Relaxed structures from a DFT study of atomic N adsorbed on N/Ti-terminated TiN(100)

They can include metastable forms and reference structures, such as a clean host or a free molecule. Learned potentials proposed many of the starting structures, and made any amorphous part.

A slab (N49Ti48), relaxed in rev-vdW-DF2 with the first 48 atoms held:
97
Lattice="10.7848 0 0 -4.148 9.9552 0 0 0 20" pbc="T T F"
N 0.01 0 6
Ti 2.084 0.415 6
N 4.158 0.83 6
Ti 6.232 1.244 6
N 8.306 1.659 6
Ti -0.405 2.074 6
N 1.669 2.489 6
Ti 3.743 2.904 6
N 5.817 3.318 6
Ti 7.891 3.733 6
N -0.82 4.148 6
Ti 1.254 4.563 6
N 3.328 4.978 6
Ti 5.402 5.392 6
N 7.476 5.807 6
Ti -1.234 6.222 6
N 0.84 6.637 6
Ti 2.914 7.052 6
N 4.988 7.466 6
Ti 7.062 7.881 6
N -1.649 8.296 6
Ti 0.425 8.711 6
N 2.499 9.126 6
Ti 4.573 9.54 6
Ti 0.01 0 8.115
N 2.084 0.415 8.115
Ti 4.158 0.83 8.115
N 6.232 1.244 8.115
Ti 8.306 1.659 8.115
N -0.405 2.074 8.115
Ti 1.669 2.489 8.115
N 3.743 2.904 8.115
Ti 5.817 3.318 8.115
N 7.891 3.733 8.115
Ti -0.82 4.148 8.115
N 1.254 4.563 8.115
Ti 3.328 4.978 8.115
N 5.402 5.392 8.115
Ti 7.476 5.807 8.115
N -1.234 6.222 8.115
Ti 0.84 6.637 8.115
N 2.914 7.052 8.115
Ti 4.988 7.466 8.115
N 7.062 7.881 8.115
Ti -1.649 8.296 8.115
N 0.425 8.711 8.115
Ti 2.499 9.126 8.115
N 4.573 9.54 8.115
N 0.005 0 10.237
Ti 2.078 0.419 10.212
N 4.153 0.832 10.236
Ti 6.228 1.23 10.211
N 8.306 1.656 10.244
Ti -0.404 2.074 10.217
N 1.667 2.494 10.237
Ti 3.744 2.917 10.22
N 5.823 3.31 10.239
Ti 7.896 3.73 10.222
N -0.817 4.149 10.244
Ti 1.257 4.578 10.229
N 3.333 4.983 10.238
Ti 5.404 5.392 10.222
N 7.486 5.805 10.239
Ti -1.223 6.231 10.211
Ti 2.897 7.063 10.242
N 4.984 7.46 10.238
Ti 7.05 7.875 10.22
N -1.653 8.3 10.236
Ti 0.439 8.702 10.213
Ti 4.56 9.532 10.229
N 0.837 6.637 10.264
N 2.498 9.128 10.264
Ti 0.011 0.015 12.23
Ti 4.137 0.843 12.222
Ti 8.313 1.658 12.238
Ti 1.656 2.482 12.23
Ti 5.84 3.314 12.23
Ti -0.815 4.142 12.238
Ti 3.371 4.891 12.226
Ti 7.489 5.788 12.23
Ti 5.083 7.46 12.226
Ti -1.669 8.31 12.222
Ti 0.821 6.661 12.337
N 0.338 8.769 12.304
Ti 2.47 9.133 12.337
N 2.073 0.422 12.371
N 6.237 1.231 12.38
N -0.404 2.073 12.389
N 3.748 2.89 12.398
N 7.9 3.728 12.385
N 1.266 4.566 12.387
N 5.422 5.379 12.387
N -1.22 6.223 12.38
N 2.997 6.996 12.423
N 7.076 7.882 12.398
N 4.575 9.529 12.387
N 2.26 7.487 13.508

A slab (N49Ti48), relaxed in rev-vdW-DF2 with the first 48 atoms held:
97
Lattice="10.7848 0 0 -4.148 9.9552 0 0 0 20" pbc="T T F"
N 0.01 0 6
Ti 2.084 0.415 6
N 4.158 0.83 6
Ti 6.232 1.244 6
N 8.306 1.659 6
Ti -0.405 2.074 6
N 1.669 2.489 6
Ti 3.743 2.904 6
N 5.817 3.318 6
Ti 7.891 3.733 6
N -0.82 4.148 6
Ti 1.254 4.563 6
N 3.328 4.978 6
Ti 5.402 5.392 6
N 7.476 5.807 6
Ti -1.234 6.222 6
N 0.84 6.637 6
Ti 2.914 7.052 6
N 4.988 7.466 6
Ti 7.062 7.881 6
N -1.649 8.296 6
Ti 0.425 8.711 6
N 2.499 9.126 6
Ti 4.573 9.54 6
Ti 0.01 0 8.115
N 2.084 0.415 8.115
Ti 4.158 0.83 8.115
N 6.232 1.244 8.115
Ti 8.306 1.659 8.115
N -0.405 2.074 8.115
Ti 1.669 2.489 8.115
N 3.743 2.904 8.115
Ti 5.817 3.318 8.115
N 7.891 3.733 8.115
Ti -0.82 4.148 8.115
N 1.254 4.563 8.115
Ti 3.328 4.978 8.115
N 5.402 5.392 8.115
Ti 7.476 5.807 8.115
N -1.234 6.222 8.115
Ti 0.84 6.637 8.115
N 2.914 7.052 8.115
Ti 4.988 7.466 8.115
N 7.062 7.881 8.115
Ti -1.649 8.296 8.115
N 0.425 8.711 8.115
Ti 2.499 9.126 8.115
N 4.573 9.54 8.115
Ti 2.075 0.447 10.216
N 4.151 0.834 10.238
Ti 6.221 1.228 10.207
N 8.302 1.645 10.232
Ti -0.413 2.121 10.235
Ti 3.71 2.899 10.216
N 5.805 3.309 10.232
Ti 7.92 3.776 10.23
Ti 1.208 4.552 10.235
Ti 5.449 5.404 10.236
Ti -1.263 6.179 10.23
N 0.851 6.646 10.232
Ti 2.947 7.056 10.216
Ti 7.07 7.834 10.236
N -1.645 8.31 10.232
Ti 0.436 8.727 10.207
N 2.505 9.121 10.238
Ti 4.581 9.508 10.216
N 0.01 0 10.254
N 1.649 2.502 10.251
N -0.826 4.152 10.287
N 3.328 4.978 10.254
N 7.483 5.803 10.286
N 5.008 7.453 10.251
Ti 0.011 0 12.239
Ti 4.148 0.836 12.229
Ti 8.289 1.624 12.213
Ti 5.791 3.29 12.213
N 7.788 3.58 12.222
Ti 3.328 4.978 12.239
N -1.132 6.376 12.222
Ti 0.865 6.666 12.213
Ti -1.633 8.332 12.213
Ti 2.509 9.118 12.229
Ti 1.644 2.506 12.254
Ti 5.014 7.449 12.255
N 2.069 0.43 12.385
N 6.219 1.225 12.366
N -0.43 2.078 12.398
N 3.723 2.911 12.385
N 1.241 4.585 12.398
N 5.416 5.37 12.399
N 2.933 7.044 12.385
N 7.087 7.878 12.398
N 0.438 8.73 12.366
N 4.587 9.525 12.385
Ti -0.929 4.221 12.576
Ti 7.59 5.731 12.577
N -2.063 4.976 13.874
